Relaxed structures: P4/mmm CoPt(100) on Fm-3m CoSi2(110)

2 cells of CoPt(100) on 1 of CoSi2(110), with [001] along [1-10]; the film is strained by +1.1% and −0.7% in the plane and −0.2% along its normal. The learned potential PET-MAD placed the film on the substrate, for up to three pairs of terminations. DFT then relaxed up to 6 Å on each side of the interface, with the rest of the substrate held and the rest of the film rigid, and the same atoms of each slab alone.

The interface (17 Co, 10 Pt and 14 Si atoms), relaxed in r2SCAN+rVV10:
41
Lattice="3.7533 0 0 0 5.3079 0 0 0 38.4" pbc="T T F"
Co 3.749 0.003 6.765
Si 1.874 1.279 6.834
Si 1.873 4.032 6.829
Si 0 1.322 8.608
Co 1.876 2.656 8.634
Si 0 3.993 8.608
Co 3.751 0.001 10.475
Si 1.876 1.327 10.508
Si 1.876 3.986 10.51
Si 0 1.327 12.359
Co 1.877 2.654 12.359
Si 0 3.981 12.359
Si 1.879 1.312 14.213
Si 1.879 3.993 14.215
Co 0.002 5.306 14.264
Si 0.004 1.296 16.137
Co 1.881 2.651 16.078
Si 0.004 4.006 16.136
Si 1.882 1.37 17.895
Si 1.882 3.927 17.897
Co 0.006 5.303 18.171
Co 1.884 5.302 19.73
Co 1.885 2.647 19.755
Pt 0.008 1.316 20.87
Pt 0.008 3.978 20.869
Co 1.885 5.3 22.25
Co 1.885 2.646 22.289
Pt 0.009 1.317 23.552
Pt 0.009 3.974 23.552
Co 1.885 2.646 24.877
Co 1.885 5.3 24.877
Pt 0.009 1.319 26.21
Pt 0.009 3.973 26.21
Co 1.885 2.646 27.542
Co 1.885 5.3 27.542
Pt 0.009 1.319 28.875
Pt 0.009 3.973 28.875
Co 1.885 2.646 30.207
Co 1.885 5.3 30.207
Pt 0.009 1.319 31.54
Pt 0.009 3.973 31.54

The strained slab of P4/mmm CoPt(100) alone (10 Co and 10 Pt atoms), relaxed in r2SCAN+rVV10:
20
Lattice="3.7533 0 0 0 5.3079 0 0 0 25.6" pbc="T T F"
Co 1.887 2.651 7.056
Co 1.887 5.305 7.056
Pt 0.01 1.328 8.087
Pt 0.01 3.982 8.087
Co 1.887 2.648 9.523
Co 1.887 5.302 9.523
Pt 0.01 1.327 10.814
Pt 0.01 3.981 10.814
Co 1.886 2.647 12.134
Co 1.886 5.301 12.134
Pt 0.01 1.32 13.466
Pt 0.01 3.974 13.466
Co 1.886 2.647 14.799
Co 1.886 5.301 14.799
Pt 0.01 1.32 16.131
Pt 0.01 3.974 16.131
Co 1.886 2.647 17.464
Co 1.886 5.301 17.464
Pt 0.01 1.32 18.796
Pt 0.01 3.974 18.796

The interface (17 Co, 10 Pt and 14 Si atoms), relaxed in r2SCAN+rVV10:
41
Lattice="3.7533 0 0 0 5.3079 0 0 0 38.4" pbc="T T F"
Co 3.749 0.003 6.663
Si 1.874 1.279 6.732
Si 1.873 4.032 6.727
Si 0 1.322 8.506
Co 1.876 2.656 8.533
Si 0 3.993 8.507
Co 3.751 0.001 10.374
Si 1.876 1.327 10.407
Si 1.876 3.986 10.408
Si 0 1.327 12.258
Co 1.877 2.654 12.258
Si 0 3.981 12.258
Si 1.877 1.307 14.104
Si 1.877 3.997 14.106
Co 0 5.306 14.133
Si 0 1.298 15.998
Co 1.877 2.65 15.956
Si 0 4.003 15.997
Si 1.877 1.336 17.749
Si 1.877 3.96 17.75
Co 0.001 5.303 17.916
Pt 1.878 2.646 19.738
Pt 1.878 5.3 19.789
Co 0.002 1.312 21.159
Co 0.002 3.977 21.159
Pt 1.878 2.643 22.432
Pt 1.878 5.298 22.455
Co 0.002 1.327 23.784
Co 0.002 3.976 23.784
Pt 1.879 0.003 25.099
Pt 1.879 2.657 25.099
Co 0.002 1.33 26.432
Co 0.002 3.984 26.432
Pt 1.879 0.003 27.764
Pt 1.879 2.657 27.764
Co 0.002 1.33 29.097
Co 0.002 3.984 29.097
Pt 1.879 0.003 30.429
Pt 1.879 2.657 30.429
Co 0.002 1.33 31.762
Co 0.002 3.984 31.762

The strained slab of P4/mmm CoPt(100) alone (10 Co and 10 Pt atoms), relaxed in r2SCAN+rVV10:
20
Lattice="3.7533 0 0 0 5.3079 0 0 0 25.6" pbc="T T F"
Pt 1.879 2.648 6.863
Pt 1.879 5.301 6.864
Co 0.002 1.321 8.146
Co 0.002 3.974 8.148
Pt 1.879 2.647 9.5
Pt 1.879 5.302 9.499
Co 0.002 1.319 10.842
Co 0.002 3.973 10.848
Pt 1.879 2.647 12.134
Pt 1.879 5.301 12.134
Co 0.002 1.321 13.466
Co 0.002 3.974 13.466
Pt 1.879 2.647 14.799
Pt 1.879 5.301 14.799
Co 0.002 1.321 16.131
Co 0.002 3.974 16.131
Pt 1.879 2.647 17.464
Pt 1.879 5.301 17.464
Co 0.002 1.321 18.796
Co 0.002 3.974 18.796
